Relaxed surfaces of AuCu3Ag4Sb8Li16 (P-4m2)

Miller indices refer to the conventional cell with roughly a = 9.1 Å, c = 6.5 Å. A slab's termination, or an adsorbate's site, needn't be the most stable one. Unless it was free, the lattice is the bulk crystal's, which may come from another functional.

A (100) slab (8 Ag, 2 Au, 6 Cu, 32 Li and 16 Sb atoms), relaxed in r2SCAN+rVV10 with the first 32 atoms held:
64
Lattice="6.5197 0 0 0 9.0933 0 0 0 30.4099" pbc="T T F"
Au 0 0 11.747
Li 3.26 0 11.747
Li 4.951 2.269 11.747
Sb 1.597 2.37 11.747
Li 3.361 4.547 11.747
Cu 6.498 4.547 11.747
Sb 1.597 6.723 11.747
Li 4.951 6.825 11.747
Li 1.569 0 14.015
Li 0 2.244 13.991
Ag 3.26 2.296 14.043
Li 1.536 4.547 14.009
Sb 5.01 4.547 14.031
Li 0 6.849 13.991
Ag 3.26 6.797 14.043
Sb 4.923 0 14.117
Cu 0.022 0 16.293
Li 3.158 0 16.293
Sb 1.51 2.284 16.293
Li 4.984 2.262 16.293
Cu 0 4.547 16.293
Li 3.26 4.547 16.293
Sb 1.51 6.809 16.293
Li 4.984 6.831 16.293
Sb 4.923 0 18.47
Ag 3.26 2.296 18.544
Ag 3.26 6.797 18.544
Li 1.569 0 18.571
Li 0 2.244 18.596
Li 1.536 4.547 18.578
Sb 5.01 4.547 18.556
Li 0 6.849 18.596
Li 2.91 0 7.014
Sb 1.462 2.279 7.033
Sb 1.462 6.814 7.033
Li 2.96 4.547 7.205
Li 5.103 2.277 7.305
Li 5.103 6.816 7.305
Cu 0.278 0 7.601
Cu 0.291 4.547 7.604
Sb 4.85 0 9.324
Ag 3.196 2.309 9.387
Sb 4.964 4.547 9.434
Ag 3.196 6.784 9.387
Li 0.091 2.227 9.459
Li 0.091 6.867 9.459
Li 1.735 0 9.603
Li 1.633 4.547 9.682
Cu 0.009 4.547 20.729
Li 3.46 0 20.831
Li 5.096 2.366 20.814
Li 3.367 4.547 20.815
Li 5.096 6.728 20.814
Au 6.364 0 20.907
Sb 1.545 2.327 20.91
Sb 1.545 6.767 20.91
Li 1.762 0 22.898
Ag 3.461 2.319 22.869
Li 1.567 4.547 22.881
Ag 3.461 6.774 22.869
Sb 5.084 4.547 23.036
Sb 4.829 0 23.383
Li 6.312 2.202 23.389
Li 6.312 6.891 23.389

A (110) slab (8 Ag, 2 Au, 6 Cu, 32 Li and 16 Sb atoms), relaxed in r2SCAN+rVV10:
64
Lattice="6.5197 0 0 0 12.8599 0 0 0 27.2599" pbc="T T F"
Li 0.252 6.421 7.138
Li 3.212 3.082 7.346
Ag 3.276 12.821 7.69
Cu 0.033 3.379 7.891
Sb 4.815 5.051 8.403
Li 1.354 10.811 8.408
Li 4.714 8.243 8.559
Sb 1.702 7.979 8.723
Sb 1.442 1.544 8.758
Sb 5.067 11.203 8.761
Li 5.192 1.283 9.004
Li 1.734 5.141 9.098
Ag 3.317 3.218 10.3
Li 6.361 3.521 10.39
Au 6.35 6.605 10.394
Li 6.515 9.505 10.359
Ag 3.252 9.706 10.413
Li 3.22 12.672 10.448
Li 3.456 6.594 10.46
Cu 6.518 12.616 10.523
Li 1.515 1.637 11.902
Sb 5.03 1.612 11.881
Li 1.574 8.036 11.948
Sb 1.629 4.805 12.022
Li 4.917 4.966 12.142
Li 4.971 11.11 12.07
Sb 1.503 11.186 12.102
Sb 4.922 8.147 12.209
Ag 3.323 0.057 13.529
Li 3.387 3.168 13.532
Cu 6.483 3.192 13.498
Li 6.452 0.042 13.6
Li 0.067 6.472 13.659
Ag 3.197 6.487 13.731
Li 3.132 9.598 13.728
Cu 0.037 9.621 13.762
Sb 1.597 1.717 15.051
Li 1.603 11.396 15.118
Li 1.549 4.68 15.189
Sb 5.017 4.756 15.158
Sb 4.891 11.235 15.238
Li 4.946 1.606 15.312
Sb 1.489 8.042 15.379
Li 5.004 8.067 15.358
Cu 0.002 6.186 16.737
Li 3.063 0.164 16.8
Ag 3.268 3.276 16.847
Li 3.299 6.242 16.812
Au 0.169 0.176 16.866
Li 0.005 3.075 16.9
Li 0.158 9.951 16.87
Ag 3.203 9.648 16.96
Li 4.786 11.571 18.162
Li 1.327 7.713 18.256
Sb 4.817 1.549 18.537
Sb 1.453 4.773 18.499
Sb 5.078 7.974 18.502
Li 1.805 1.813 18.701
Li 5.165 4.381 18.852
Sb 1.705 11.481 18.857
Cu 6.486 9.809 19.369
Ag 3.244 6.391 19.569
Li 3.308 9.512 19.914
Li 6.268 12.851 20.122

A (100) slab (8 Ag, 2 Au, 6 Cu, 32 Li and 16 Sb atoms), relaxed in r2SCAN+rVV10 with the first 32 atoms held:
64
Lattice="6.5197 0 0 0 9.0933 0 0 0 30.3423" pbc="T T F"
Cu 0.022 0 11.747
Li 3.158 0 11.747
Sb 1.51 2.284 11.747
Li 4.984 2.262 11.747
Cu 0 4.547 11.747
Li 3.26 4.547 11.747
Sb 1.51 6.809 11.747
Li 4.984 6.831 11.747
Sb 4.923 0 13.923
Li 1.569 0 14.025
Li 0 2.244 14.049
Ag 3.26 2.296 13.997
Li 1.536 4.547 14.031
Sb 5.01 4.547 14.009
Li 0 6.849 14.049
Ag 3.26 6.797 13.997
Au 0 0 16.293
Li 3.26 0 16.293
Li 4.951 2.269 16.293
Sb 1.597 2.37 16.293
Li 3.361 4.547 16.293
Cu 6.498 4.547 16.293
Sb 1.597 6.723 16.293
Li 4.951 6.825 16.293
Li 0 2.244 18.538
Li 0 6.849 18.538
Li 1.569 0 18.562
Ag 3.26 2.296 18.59
Li 1.536 4.547 18.555
Sb 5.01 4.547 18.577
Ag 3.26 6.797 18.59
Sb 4.923 0 18.663
Sb 1.546 2.359 6.957
Sb 1.546 6.734 6.957
Li 2.95 0 7.134
Li 5.12 2.267 7.263
Li 3.066 4.547 7.307
Li 5.12 6.826 7.263
Au 0.269 0 7.597
Cu 0.306 4.547 7.599
Li 0.11 2.235 9.387
Ag 3.187 2.313 9.389
Sb 4.98 4.547 9.449
Ag 3.187 6.78 9.389
Li 0.11 6.858 9.387
Sb 4.842 0 9.53
Li 1.718 0 9.659
Li 1.611 4.547 9.683
Cu 6.514 0 20.737
Cu 6.5 4.547 20.73
Li 3.312 4.547 20.794
Li 3.26 0 20.872
Sb 1.47 2.278 20.905
Li 5.165 2.266 20.942
Sb 1.47 6.816 20.905
Li 5.165 6.828 20.942
Li 1.425 0 22.9
Ag 3.381 2.269 22.858
Li 1.451 4.547 22.867
Ag 3.381 6.824 22.858
Sb 5.003 0 23.081
Sb 4.99 4.547 23.057
Li 5.846 2.283 24.161
Li 5.846 6.81 24.161

A (201) slab (12 Ag, 3 Au, 9 Cu, 48 Li and 24 Sb atoms), relaxed in r2SCAN+rVV10 with the first 40 atoms held:
96
Lattice="9.0933 0 0 0 15.897 0 0 0 25.6013" pbc="T T F"
Li 0 2.73 10.943
Li 4.547 2.7 10.929
Li 0 10.684 10.935
Li 4.547 10.662 10.911
Li 2.262 6.835 11.027
Li 6.831 6.835 11.027
Li 2.269 14.757 11.009
Li 6.825 14.757 11.009
Au 0 0.146 11.906
Cu 4.547 0.128 11.894
Ag 2.296 4.134 11.887
Ag 6.797 4.134 11.887
Cu 0 8.113 11.918
Cu 4.547 8.095 11.906
Ag 2.296 12.056 11.925
Ag 6.797 12.056 11.925
Sb 2.37 1.456 12.82
Sb 6.723 1.456 12.82
Sb 0 5.54 12.778
Sb 2.284 9.333 12.77
Sb 6.809 9.333 12.77
Sb 4.547 5.562 12.898
Sb 0 13.378 12.936
Sb 4.547 13.498 12.916
Li 0 10.685 13.713
Li 2.244 14.759 13.747
Li 6.849 14.759 13.747
Li 0 2.82 13.771
Li 4.547 2.903 13.829
Li 2.244 6.778 13.794
Li 6.849 6.778 13.794
Li 4.547 10.769 13.771
Li 4.547 0.112 14.64
Li 0 0.135 14.664
Li 2.269 4.207 14.738
Li 6.825 4.207 14.738
Li 4.547 8.048 14.659
Li 0 8.078 14.672
Li 2.262 12.183 14.757
Li 6.831 12.183 14.757
Li 2.264 1.486 7.417
Li 6.83 1.486 7.417
Li 0 5.283 7.372
Li 2.317 9.433 7.418
Li 6.776 9.433 7.418
Li 4.547 13.288 7.427
Ag 2.362 6.673 8.377
Ag 6.731 6.673 8.377
Au 0 10.704 8.441
Ag 2.261 14.681 8.381
Ag 6.832 14.681 8.381
Cu 0 2.783 8.488
Cu 4.547 2.762 8.473
Cu 4.547 10.693 8.485
Sb 0 8 8.62
Sb 0 0.241 8.8
Sb 4.547 0.216 8.841
Sb 2.272 3.98 8.776
Sb 6.821 3.98 8.776
Sb 2.374 11.999 8.829
Sb 6.719 11.999 8.829
Sb 4.547 8.186 9.048
Li 0 13.364 9.713
Li 4.547 5.388 9.84
Li 0 5.362 10.03
Li 2.193 9.393 10.036
Li 6.9 9.393 10.036
Li 2.242 1.442 10.085
Li 6.851 1.442 10.085
Li 4.547 13.414 10.15
Cu 4.547 5.484 15.451
Cu 0 13.482 15.471
Ag 2.247 9.459 15.72
Ag 6.846 9.459 15.72
Ag 2.341 1.475 15.762
Ag 6.752 1.475 15.762
Au 0 5.567 15.825
Cu 4.547 13.482 15.758
Sb 4.547 10.924 16.405
Sb 0 2.827 16.457
Sb 4.547 3.038 16.631
Sb 2.426 6.771 16.601
Sb 6.667 6.771 16.601
Sb 0 10.96 16.57
Sb 2.228 14.642 16.563
Sb 6.866 14.642 16.563
Li 4.547 0.216 17.381
Li 0 0.334 17.384
Li 0 8.125 17.369
Li 4.547 8.479 17.439
Li 2.062 4.11 17.476
Li 7.032 4.11 17.476
Li 2.438 11.999 17.501
Li 6.655 11.999 17.501
Li 4.547 5.519 17.916
Li 0 13.439 17.89

A (111) slab (12 Ag, 3 Au, 9 Cu, 48 Li and 24 Sb atoms), relaxed in r2SCAN+rVV10 with the first 32 atoms held:
96
Lattice="11.1891 0 0 3.7989 10.5244 0 0 0 26.0142" pbc="T T F"
Ag 3.625 2.545 11.834
Sb 6.46 2.488 11.785
Li 4.632 5.213 11.816
Li 13.044 5.231 11.786
Sb 14.005 7.879 11.778
Li 12.132 10.493 11.785
Li 11.98 2.53 11.929
Li 9.214 2.592 11.857
Sb 10.247 5.147 11.929
Au 7.39 5.189 11.857
Li 5.566 7.787 11.857
Li 8.304 7.791 11.898
Ag 11.156 7.833 11.88
Sb 6.413 10.405 11.936
Li 9.231 10.41 11.928
Cu 14.884 10.451 11.857
Ag 7.357 1.198 14.146
Sb 10.206 1.264 14.056
Sb 2.596 3.87 14.121
Li 5.491 3.855 14.146
Li 8.32 3.882 14.101
Ag 3.625 6.513 14.146
Li 9.214 6.47 14.117
Cu 7.403 9.127 14.131
Li 12.985 9.118 14.146
Li 4.657 9.153 14.086
Li 1.767 1.241 14.175
Li 4.505 1.203 14.192
Cu 11.073 3.847 14.161
Li 11.98 6.438 14.206
Sb 6.46 6.583 14.172
Sb 10.126 9.065 14.236
Li 12.372 6.32 5.713
Sb 2.699 0.254 6.994
Li 5.343 0.055 7.081
Sb 10.292 5.236 7.075
Li 5.555 8.242 7.068
Sb 6.513 2.442 7.333
Li 9.233 2.7 7.259
Li 1.227 2.818 7.278
Sb 2.858 7.753 7.272
Li 4.458 5.21 7.429
Li 8.529 7.658 7.44
Ag 7.563 4.992 7.509
Ag 3.835 10.377 7.529
Li 12.065 10.449 7.493
Au 11.244 7.811 7.632
Cu 3.941 2.399 7.698
Li 12.443 6.092 9.027
Sb 6.389 6.6 9.425
Ag 7.295 9.304 9.415
Li 1.828 1.233 9.539
Ag 11.104 3.837 9.546
Sb 2.828 3.935 9.47
Li 5.61 3.872 9.525
Li 12.954 8.959 9.53
Sb 10.078 1.201 9.631
Cu 7.396 1.275 9.636
Li 9.501 6.436 9.6
Cu 3.717 6.539 9.641
Sb 10.149 9.311 9.574
Li 4.771 1.214 9.663
Li 8.32 3.752 9.712
Li 4.56 9.06 9.709
Li 11.99 2.481 16.26
Li 8.36 7.78 16.275
Li 9.216 2.369 16.398
Au 3.474 2.527 16.446
Li 4.563 4.958 16.386
Sb 10.149 5.198 16.403
Cu 11.012 7.736 16.393
Li 12.024 10.129 16.402
Sb 6.417 10.37 16.404
Li 1.821 5.042 16.494
Li 5.428 7.653 16.491
Li 9.266 10.393 16.461
Ag 14.759 10.446 16.464
Sb 6.377 2.534 16.585
Ag 7.294 5.238 16.555
Sb 13.748 7.772 16.572
Cu 7.477 0.935 18.306
Cu 3.729 6.251 18.329
Ag 11.186 3.688 18.468
Li 12.043 6.45 18.541
Ag 7.493 8.936 18.481
Li 4.608 1.176 18.578
Li 8.324 3.59 18.608
Li 4.588 8.955 18.633
Li 1.588 1.406 18.711
Sb 10.243 9.069 18.682
Li 8.999 6.611 18.773
Sb 10.007 1.232 18.884
Sb 2.712 3.913 18.896
Li 5.356 4.057 18.944
Sb 6.241 6.536 18.958
Li 12.843 9.306 19.056

A (100) slab (16 Ag, 4 Au, 12 Cu, 64 Li and 32 Sb atoms), relaxed in r2SCAN+rVV10 with the first 80 atoms held:
128
Lattice="6.5197 0 0 0 18.1867 0 0 0 32.5867" pbc="T T F"
Cu 0.022 0 11.747
Li 3.158 0 11.747
Sb 1.51 2.284 11.747
Li 4.984 2.262 11.747
Cu 0 4.547 11.747
Li 3.26 4.547 11.747
Sb 1.51 6.809 11.747
Li 4.984 6.831 11.747
Cu 0.022 9.093 11.747
Li 3.158 9.093 11.747
Sb 1.51 11.377 11.747
Li 4.984 11.355 11.747
Cu 0 13.64 11.747
Li 3.26 13.64 11.747
Sb 1.51 15.903 11.747
Li 4.984 15.925 11.747
Sb 4.923 0 13.923
Sb 4.923 9.093 13.923
Li 1.569 0 14.025
Li 0 2.244 14.049
Ag 3.26 2.296 13.997
Li 1.536 4.547 14.031
Sb 5.01 4.547 14.009
Li 0 6.849 14.049
Ag 3.26 6.797 13.997
Li 1.569 9.093 14.025
Li 0 11.338 14.049
Ag 3.26 11.389 13.997
Li 1.536 13.64 14.031
Sb 5.01 13.64 14.009
Li 0 15.942 14.049
Ag 3.26 15.891 13.997
Au 0 0 16.293
Li 3.26 0 16.293
Li 4.951 2.269 16.293
Sb 1.597 2.37 16.293
Li 3.361 4.547 16.293
Cu 6.498 4.547 16.293
Sb 1.597 6.723 16.293
Li 4.951 6.825 16.293
Au 0 9.093 16.293
Li 3.26 9.093 16.293
Li 4.951 11.362 16.293
Sb 1.597 11.463 16.293
Li 3.361 13.64 16.293
Cu 6.498 13.64 16.293
Sb 1.597 15.817 16.293
Li 4.951 15.918 16.293
Li 0 2.244 18.538
Li 0 6.849 18.538
Li 0 11.338 18.538
Li 0 15.942 18.538
Li 1.569 0 18.562
Ag 3.26 2.296 18.59
Li 1.536 4.547 18.555
Sb 5.01 4.547 18.577
Ag 3.26 6.797 18.59
Li 1.569 9.093 18.562
Ag 3.26 11.389 18.59
Li 1.536 13.64 18.555
Sb 5.01 13.64 18.577
Ag 3.26 15.891 18.59
Sb 4.923 0 18.663
Sb 4.923 9.093 18.663
Cu 0.022 0 20.84
Li 3.158 0 20.84
Sb 1.51 2.284 20.84
Li 4.984 2.262 20.84
Cu 0 4.547 20.84
Li 3.26 4.547 20.84
Sb 1.51 6.809 20.84
Li 4.984 6.831 20.84
Cu 0.022 9.093 20.84
Li 3.158 9.093 20.84
Sb 1.51 11.377 20.84
Li 4.984 11.355 20.84
Cu 0 13.64 20.84
Li 3.26 13.64 20.84
Sb 1.51 15.903 20.84
Li 4.984 15.925 20.84
Sb 1.623 15.668 6.85
Li 5.244 10.637 7.192
Sb 1.523 11.384 7.159
Li 3.232 13.395 7.216
Li 5.034 15.752 7.312
Li 2.962 18.181 7.339
Cu 0.258 13.567 7.648
Au 0.327 17.862 7.615
Li 5.957 2.245 8.192
Li 1.614 9.264 9.19
Li 6.323 6.81 9.278
Ag 3.322 11.365 9.417
Li 6.494 11.427 9.439
Li 0.213 15.835 9.375
Ag 3.1 15.915 9.365
Sb 5.009 4.471 9.514
Sb 4.946 13.717 9.512
Sb 4.898 18.145 9.485
Li 1.502 4.392 9.632
Sb 4.952 9.076 9.565
Li 1.72 13.501 9.611
Li 1.481 0.26 9.726
Ag 3.363 2.258 9.653
Ag 3.4 6.752 9.719
Li 1.481 9.353 22.86
Ag 3.363 11.351 22.934
Ag 3.4 15.846 22.868
Li 1.72 4.408 22.976
Li 1.502 13.485 22.955
Sb 4.952 18.169 23.022
Li 6.494 2.334 23.148
Sb 4.946 4.624 23.075
Sb 4.898 9.051 23.101
Sb 5.009 13.564 23.073
Ag 3.322 2.272 23.17
Li 0.213 6.741 23.211
Ag 3.1 6.822 23.222
Li 6.323 15.903 23.309
Li 1.614 0.17 23.396
Li 5.957 11.339 24.395
Cu 0.258 4.473 24.939
Au 0.327 8.769 24.971
Li 2.962 9.087 25.248
Li 5.034 6.658 25.275
Li 5.244 1.544 25.394
Sb 1.523 2.291 25.428
Li 3.232 4.301 25.371
Sb 1.623 6.574 25.737
